Relaxed structures from a DFT study of CHCNCH adsorbed on Ru(10-11)

They can include metastable forms and reference structures, such as a clean host or a free molecule. Learned potentials proposed many of the starting structures, and made any amorphous part.

A slab (C3H2NRu56), relaxed in rev-vdW-DF2 with the first 28 atoms held:
62
Lattice="9.7555 0 0 -4.8777 9.4871 0 0 0 22.5" pbc="T T F"
Ru 3.493 0 6
Ru 8.371 1.355 6
Ru 3.493 2.711 6
Ru -1.385 4.066 6
Ru 3.493 5.421 6
Ru -1.385 6.777 6
Ru 3.493 8.132 6
Ru 0.866 0 6.343
Ru 5.743 1.355 6.343
Ru 0.866 2.711 6.343
Ru 5.744 4.066 6.343
Ru 0.866 5.421 6.343
Ru 5.744 6.777 6.343
Ru 0.866 8.132 6.343
Ru 7.241 0 8.058
Ru 2.363 1.355 8.058
Ru 7.241 2.711 8.058
Ru 2.363 4.066 8.058
Ru -2.515 5.421 8.058
Ru 2.363 6.777 8.058
Ru -2.515 8.132 8.058
Ru 4.614 0 8.401
Ru -0.264 1.355 8.401
Ru 4.614 2.711 8.401
Ru -0.264 4.066 8.401
Ru 4.614 5.421 8.401
Ru -0.264 6.777 8.401
Ru 4.614 8.132 8.401
Ru 6.105 4.085 10.144
Ru 6.112 6.772 10.136
Ru 1.237 8.146 10.12
Ru 1.22 0.005 10.151
Ru 6.097 1.368 10.152
Ru 1.234 2.708 10.153
Ru 1.235 5.438 10.184
Ru 3.477 6.821 10.429
Ru 8.349 0.019 10.483
Ru 3.472 1.353 10.484
Ru -1.385 2.741 10.503
Ru 3.462 4.062 10.462
Ru -1.394 5.418 10.501
Ru -1.399 8.119 10.496
Ru 5.013 0.013 12.144
Ru 0.125 1.334 12.134
Ru 5.033 2.725 12.128
Ru 4.971 5.441 12.116
Ru 4.986 8.132 12.127
Ru 0.155 4.014 12.226
Ru 0.117 6.758 12.238
Ru 2.343 -0.001 12.424
Ru 7.22 1.349 12.431
Ru 2.321 8.113 12.415
Ru 2.406 2.663 12.457
Ru 7.192 4.028 12.496
Ru 2.427 5.411 12.496
Ru -2.579 6.885 12.495
C -0.538 5.421 13.709
C -1.952 5.518 13.872
C 1.552 4.389 13.999
N 0.251 4.536 14.409
H 2.132 3.718 14.674
H -2.427 5.461 14.864

A slab (C3H2NRu56), relaxed in rev-vdW-DF2 with the first 28 atoms held:
62
Lattice="9.7555 0 0 -4.8777 9.4871 0 0 0 22.5" pbc="T T F"
Ru 3.493 0 6
Ru 8.371 1.355 6
Ru 3.493 2.711 6
Ru -1.385 4.066 6
Ru 3.493 5.421 6
Ru -1.385 6.777 6
Ru 3.493 8.132 6
Ru 0.866 0 6.343
Ru 5.743 1.355 6.343
Ru 0.866 2.711 6.343
Ru 5.744 4.066 6.343
Ru 0.866 5.421 6.343
Ru 5.744 6.777 6.343
Ru 0.866 8.132 6.343
Ru 7.241 0 8.058
Ru 2.363 1.355 8.058
Ru 7.241 2.711 8.058
Ru 2.363 4.066 8.058
Ru -2.515 5.421 8.058
Ru 2.363 6.777 8.058
Ru -2.515 8.132 8.058
Ru 4.614 0 8.401
Ru -0.264 1.355 8.401
Ru 4.614 2.711 8.401
Ru -0.264 4.066 8.401
Ru 4.614 5.421 8.401
Ru -0.264 6.777 8.401
Ru 4.614 8.132 8.401
Ru 6.102 1.354 10.149
Ru 1.246 2.719 10.113
Ru 6.096 4.07 10.148
Ru 6.12 6.769 10.136
Ru 1.236 0.021 10.166
Ru 1.219 5.439 10.153
Ru 1.236 8.139 10.161
Ru 3.48 1.383 10.442
Ru 8.346 0.003 10.505
Ru -1.379 2.704 10.482
Ru 3.467 4.081 10.488
Ru -1.401 5.423 10.491
Ru 3.49 6.786 10.477
Ru -1.404 8.133 10.478
Ru 4.965 0.01 12.13
Ru 4.972 2.709 12.133
Ru 0.127 4.075 12.144
Ru 5.006 5.416 12.135
Ru 0.163 6.795 12.146
Ru 5.039 8.097 12.132
Ru 0.085 1.338 12.238
Ru 2.32 2.714 12.413
Ru 7.217 4.063 12.42
Ru 2.343 5.415 12.43
Ru -2.494 6.721 12.428
Ru 2.393 0 12.51
Ru 7.17 1.469 12.49
Ru 2.342 8.123 12.567
C 4.677 9.414 13.756
C -3.786 8.85 13.946
C 7.234 0.191 14.076
N 3.52 9.06 14.408
H 6.447 0.14 14.841
H -3.501 8.32 14.866

A slab (C3H2NRu56), relaxed in rev-vdW-DF2 with the first 28 atoms held:
62
Lattice="9.7555 0 0 -4.8777 9.4871 0 0 0 22.5" pbc="T T F"
Ru 3.493 0 6
Ru 8.371 1.355 6
Ru 3.493 2.711 6
Ru -1.385 4.066 6
Ru 3.493 5.421 6
Ru -1.385 6.777 6
Ru 3.493 8.132 6
Ru 0.866 0 6.343
Ru 5.743 1.355 6.343
Ru 0.866 2.711 6.343
Ru 5.744 4.066 6.343
Ru 0.866 5.421 6.343
Ru 5.744 6.777 6.343
Ru 0.866 8.132 6.343
Ru 7.241 0 8.058
Ru 2.363 1.355 8.058
Ru 7.241 2.711 8.058
Ru 2.363 4.066 8.058
Ru -2.515 5.421 8.058
Ru 2.363 6.777 8.058
Ru -2.515 8.132 8.058
Ru 4.614 0 8.401
Ru -0.264 1.355 8.401
Ru 4.614 2.711 8.401
Ru -0.264 4.066 8.401
Ru 4.614 5.421 8.401
Ru -0.264 6.777 8.401
Ru 4.614 8.132 8.401
Ru 1.226 5.428 10.121
Ru 6.093 6.782 10.149
Ru -3.637 9.485 10.11
Ru 6.113 1.36 10.15
Ru 1.234 2.712 10.173
Ru 6.108 4.077 10.162
Ru 1.222 8.139 10.15
Ru 8.376 0.018 10.483
Ru 3.486 1.358 10.473
Ru -1.395 2.723 10.496
Ru 3.487 4.059 10.478
Ru -1.391 5.407 10.504
Ru 3.477 6.793 10.473
Ru -1.399 8.123 10.49
Ru 4.945 5.479 12.142
Ru 0.132 6.777 12.145
Ru 4.998 8.149 12.137
Ru 0.119 9.474 12.146
Ru 0.148 1.374 12.213
Ru 5.033 2.73 12.197
Ru 0.135 4.032 12.232
Ru 2.334 0.018 12.407
Ru 2.415 2.709 12.434
Ru 2.315 5.409 12.406
Ru -2.542 6.837 12.417
Ru 2.343 8.103 12.434
Ru 7.233 1.229 12.46
Ru 7.229 4.207 12.495
C -0.428 2.623 13.786
C 7.899 2.638 13.755
C 5.745 3.479 13.991
N 6.991 3.329 14.534
H 5.067 4.045 14.65
H 0.108 2.663 14.745

A slab (C3H2NRu56), relaxed in rev-vdW-DF2 with the first 28 atoms held:
62
Lattice="9.7555 0 0 -4.8777 9.4871 0 0 0 22.5" pbc="T T F"
Ru 3.493 0 6
Ru 8.371 1.355 6
Ru 3.493 2.711 6
Ru -1.385 4.066 6
Ru 3.493 5.421 6
Ru -1.385 6.777 6
Ru 3.493 8.132 6
Ru 0.866 0 6.343
Ru 5.743 1.355 6.343
Ru 0.866 2.711 6.343
Ru 5.744 4.066 6.343
Ru 0.866 5.421 6.343
Ru 5.744 6.777 6.343
Ru 0.866 8.132 6.343
Ru 7.241 0 8.058
Ru 2.363 1.355 8.058
Ru 7.241 2.711 8.058
Ru 2.363 4.066 8.058
Ru -2.515 5.421 8.058
Ru 2.363 6.777 8.058
Ru -2.515 8.132 8.058
Ru 4.614 0 8.401
Ru -0.264 1.355 8.401
Ru 4.614 2.711 8.401
Ru -0.264 4.066 8.401
Ru 4.614 5.421 8.401
Ru -0.264 6.777 8.401
Ru 4.614 8.132 8.401
Ru 1.232 0.011 10.127
Ru 1.213 2.716 10.15
Ru 6.087 1.362 10.15
Ru 6.098 4.08 10.153
Ru 1.232 5.422 10.159
Ru 6.11 6.784 10.155
Ru 1.232 8.14 10.166
Ru 8.369 -0.001 10.479
Ru 3.474 1.364 10.487
Ru 8.346 2.709 10.484
Ru 3.487 4.065 10.478
Ru -1.385 5.434 10.494
Ru 3.493 6.775 10.473
Ru -1.388 8.13 10.486
Ru 4.971 0.04 12.145
Ru 0.132 1.347 12.14
Ru 5.016 2.73 12.147
Ru 0.101 4.028 12.147
Ru 5.021 5.437 12.167
Ru 0.165 6.784 12.191
Ru 5.018 8.115 12.164
Ru 2.344 0.022 12.419
Ru 7.222 1.369 12.417
Ru 2.338 2.696 12.422
Ru 7.235 4.053 12.428
Ru -2.479 6.776 12.441
Ru 2.345 5.319 12.476
Ru 2.354 8.246 12.485
C 2.825 6.784 13.813
C 1.406 6.769 13.914
C 5.116 6.9 13.898
N 3.955 6.652 14.536
H 5.979 6.865 14.595
H 0.865 6.759 14.869

A slab (C3H2NRu56), relaxed in rev-vdW-DF2 with the first 28 atoms held:
62
Lattice="9.7555 0 0 -4.8777 9.4871 0 0 0 22.5" pbc="T T F"
Ru 3.493 0 6
Ru 8.371 1.355 6
Ru 3.493 2.711 6
Ru -1.385 4.066 6
Ru 3.493 5.421 6
Ru -1.385 6.777 6
Ru 3.493 8.132 6
Ru 0.866 0 6.343
Ru 5.743 1.355 6.343
Ru 0.866 2.711 6.343
Ru 5.744 4.066 6.343
Ru 0.866 5.421 6.343
Ru 5.744 6.777 6.343
Ru 0.866 8.132 6.343
Ru 7.241 0 8.058
Ru 2.363 1.355 8.058
Ru 7.241 2.711 8.058
Ru 2.363 4.066 8.058
Ru -2.515 5.421 8.058
Ru 2.363 6.777 8.058
Ru -2.515 8.132 8.058
Ru 4.614 0 8.401
Ru -0.264 1.355 8.401
Ru 4.614 2.711 8.401
Ru -0.264 4.066 8.401
Ru 4.614 5.421 8.401
Ru -0.264 6.777 8.401
Ru 4.614 8.132 8.401
Ru 1.209 0.007 10.15
Ru 6.091 1.361 10.15
Ru 1.23 8.142 10.129
Ru 1.222 2.723 10.151
Ru 6.11 4.067 10.159
Ru 1.232 5.428 10.155
Ru 6.11 6.785 10.165
Ru 8.352 0.009 10.487
Ru 3.469 1.354 10.485
Ru -1.39 2.711 10.479
Ru 3.493 4.079 10.493
Ru -1.385 5.421 10.472
Ru 3.49 6.775 10.486
Ru -1.386 8.132 10.479
Ru 0.138 1.375 12.147
Ru 4.979 2.674 12.147
Ru 4.971 8.173 12.145
Ru 0.133 9.479 12.14
Ru 0.143 4.084 12.165
Ru 5.043 5.428 12.191
Ru 0.141 6.758 12.164
Ru 2.344 0.014 12.416
Ru 7.217 1.343 12.422
Ru 2.356 2.698 12.428
Ru 2.399 5.422 12.44
Ru 2.345 8.154 12.42
Ru 7.225 3.965 12.477
Ru -2.524 6.891 12.484
C -2.057 5.429 13.816
C 6.278 5.418 13.913
C 0.236 5.526 13.9
N -0.929 5.317 14.544
H 1.098 5.495 14.598
H 5.737 5.41 14.868
